Relaxed point defects in Y2CuGe3 (Fmmm)

Each is one defect in a periodic cell, named by the atoms that it adds and removes. Nearby atoms may have rearranged, and its site needn't be the most stable one. Unless it was free, the lattice is the bulk crystal's, which may come from another functional.

Mn in place of one Y atom (Cu10Ge30MnY19, net moment 4.2 μB), relaxed in r2SCAN:
60
Lattice="-8.1526 4.1081 7.1097 -4.0763 -8.2162 -7.1097 8.1526 -24.6486 -14.2194" pbc="T T T"
Y 2.059 -26.714 -17.763
Cu -0.003 -28.767 -16.587
Ge 0.024 -26.795 -15.434
Ge 4.113 -26.625 -15.431
Y 1.985 -24.65 -14.218
Y 6.186 -24.664 -14.197
Y -1.97 -24.642 -14.223
Ge -4.063 -26.624 -12.995
Ge 4.097 -22.693 -12.994
Ge -0.013 -22.493 -13.004
Cu -3.986 -24.663 -11.833
Ge 0.075 -24.635 -11.803
Cu 0.003 -20.532 -11.831
Ge 4.095 -20.546 -11.78
Y -2.03 -22.595 -10.667
Y 2.042 -22.598 -10.653
Y 2.04 -18.495 -10.663
Y -2.052 -18.472 -10.649
Y -2.06 -14.391 -10.649
Ge -0.011 -20.552 -9.526
Cu -4.084 -20.545 -9.477
Ge -4.145 -16.436 -9.52
Cu -0.01 -16.43 -9.477
Ge 4.071 -16.438 -9.537
Ge -4.049 -18.578 -8.313
Ge 0.014 -18.4 -8.319
Ge -0.006 -14.467 -8.316
Ge -4.12 -14.314 -8.32
Ge 4.105 -14.282 -8.328
Y -6.048 -16.438 -7.077
Y -2.084 -16.441 -7.1
Y -1.986 -12.334 -7.11
Y 1.983 -12.316 -7.111
Ge -8.193 -14.461 -5.889
Ge -0.004 -14.472 -5.885
Ge -4.066 -14.297 -5.885
Ge -4.127 -10.357 -5.9
Ge -0.037 -10.17 -5.878
Ge -8.144 -12.328 -4.669
Cu -4.054 -12.323 -4.734
Ge 0.018 -12.326 -4.677
Ge -3.964 -8.21 -4.675
Cu -0.044 -8.193 -4.707
Mn -2.001 -5.762 -3.839
Y -6.105 -10.259 -3.549
Y -2.039 -10.306 -3.547
Y -6.086 -6.174 -3.549
Ge -8.165 -8.22 -2.422
Cu -4.096 -8.202 -2.379
Cu -0.125 -4.159 -2.4
Ge -4.079 -4.123 -2.421
Ge -3.952 -6.248 -1.217
Ge -8.105 -6.081 -1.203
Ge 0.029 -2.183 -1.226
Y -10.249 -4.114 -0.018
Y -6.063 -4.11 0.018
Y -2.099 -4.125 0.011
Ge -8.212 -2.135 1.223
Ge -4.116 -1.971 1.222
Cu -4.056 -0.009 2.386

Mn in place of one Cu atom (Cu9Ge30MnY20, net moment 3.4 μB), relaxed in r2SCAN:
60
Lattice="-8.1526 4.1081 7.1097 -4.0763 -8.2162 -7.1097 8.1526 -24.6486 -14.2194" pbc="T T T"
Cu -0.01 -28.77 -16.606
Ge 0.003 -26.81 -15.44
Ge 4.073 -26.595 -15.44
Y -1.976 -24.66 -14.217
Y 1.976 -24.658 -14.211
Y 6.177 -24.642 -14.238
Ge -4.076 -26.608 -13.031
Ge 4.087 -22.694 -13.005
Ge 0.002 -22.525 -12.978
Cu -4.083 -24.654 -11.841
Ge -0.017 -24.661 -11.78
Cu 0 -20.54 -11.843
Ge 4.079 -20.545 -11.8
Y -2.04 -22.59 -10.66
Y 2.04 -22.606 -10.66
Y -2.04 -18.475 -10.66
Y 2.04 -18.491 -10.66
Y 6.114 -18.486 -10.664
Y -2.038 -14.378 -10.658
Cu -4.067 -20.527 -9.497
Ge 0 -20.54 -9.541
Ge 4.072 -16.459 -9.532
Ge -4.074 -16.431 -9.536
Cu -0.005 -16.418 -9.484
Ge -4.087 -18.571 -8.323
Ge 0.004 -18.388 -8.34
Ge 0.01 -14.461 -8.317
Ge -4.086 -14.296 -8.317
Ge 4.078 -14.323 -8.303
Y -6.079 -16.432 -7.106
Y -2.096 -16.428 -7.118
Y -1.98 -12.329 -7.118
Y 2.003 -12.324 -7.106
Ge -0.005 -14.472 -5.888
Ge -8.155 -14.447 -5.869
Ge -4.072 -14.285 -5.888
Ge -4.077 -10.365 -5.922
Ge -0.011 -10.17 -5.895
Ge -8.136 -12.312 -4.671
Cu -4.069 -12.319 -4.732
Ge -0.003 -12.319 -4.69
Ge -4.076 -8.216 -4.714
Cu 0.007 -8.212 -4.728
Y -6.092 -10.27 -3.554
Y -2.061 -10.273 -3.558
Y -6.091 -6.159 -3.558
Y -2.061 -6.162 -3.554
Ge -8.155 -8.218 -2.426
Mn -4.076 -8.216 -2.373
Ge -4.072 -4.082 -2.423
Cu 0.005 -4.123 -2.374
Ge -4.078 -6.218 -1.194
Ge -8.142 -6.077 -1.214
Ge -0.004 -2.152 -1.231
Y -10.253 -4.115 -0.019
Y -6.052 -4.099 0.009
Y -2.1 -4.097 0.002
Ge -8.155 -2.147 1.211
Ge -4.074 -1.961 1.211
Cu -4.084 -0.004 2.382

Mn in place of one Ge atom (Cu10Ge29MnY20, net moment 4.3 μB), relaxed in r2SCAN:
60
Lattice="-8.1526 4.1081 7.1097 -4.0763 -8.2162 -7.1097 8.1526 -24.6486 -14.2194" pbc="T T T"
Cu -0.092 -28.777 -16.59
Ge 4.098 -26.601 -15.459
Ge 0.041 -26.81 -15.442
Y -1.973 -24.649 -14.22
Y 1.984 -24.645 -14.221
Y 6.176 -24.643 -14.222
Ge -4.072 -26.608 -12.993
Ge 4.085 -22.675 -13.002
Ge 0.021 -22.485 -12.998
Cu -4.08 -24.62 -11.842
Ge -0.01 -24.637 -11.795
Cu 0 -20.515 -11.821
Ge 4.101 -20.53 -11.778
Y -6.091 -22.582 -10.663
Y -2.031 -22.583 -10.664
Y 2.057 -22.592 -10.662
Y -2.016 -18.493 -10.663
Y 2.033 -18.486 -10.657
Cu -4.076 -20.517 -9.484
Ge 0.004 -20.548 -9.522
Ge -3.996 -16.425 -9.54
Cu 0.025 -16.421 -9.456
Ge 4.066 -16.447 -9.523
Ge -4.092 -18.555 -8.327
Ge 0.003 -18.397 -8.315
Ge -0.026 -14.445 -8.325
Ge -4.228 -14.298 -8.322
Ge 4.071 -14.289 -8.338
Y -6.069 -16.455 -7.099
Y -2.093 -16.423 -7.1
Y -1.98 -12.323 -7.11
Y 2.006 -12.349 -7.104
Ge -8.147 -14.447 -5.93
Ge 0.041 -14.445 -5.898
Ge -4.041 -14.288 -5.887
Ge -4.107 -10.369 -5.909
Ge -0.032 -10.177 -5.893
Cu -4.06 -12.322 -4.719
Ge 0.004 -12.311 -4.677
Ge -4.067 -8.241 -4.691
Cu -0.016 -8.216 -4.727
Ge -8.148 -12.335 -4.646
Y -2.047 -10.273 -3.552
Y -6.088 -6.188 -3.593
Y -2.056 -6.187 -3.593
Y 2.023 -6.16 -3.55
Y -6.12 -10.265 -3.548
Ge -8.2 -8.212 -2.445
Cu -4.064 -8.22 -2.388
Ge -4.077 -4.119 -2.41
Cu 0.058 -4.128 -2.384
Mn -4.071 -6.197 -1.207
Ge -7.997 -6.089 -1.216
Ge 0.025 -2.159 -1.229
Y -10.243 -4.121 -0.006
Y -6.047 -4.074 0.039
Y -2.103 -4.066 0.034
Ge -8.158 -2.137 1.215
Ge -4.091 -1.98 1.211
Cu -4.057 -0.009 2.363
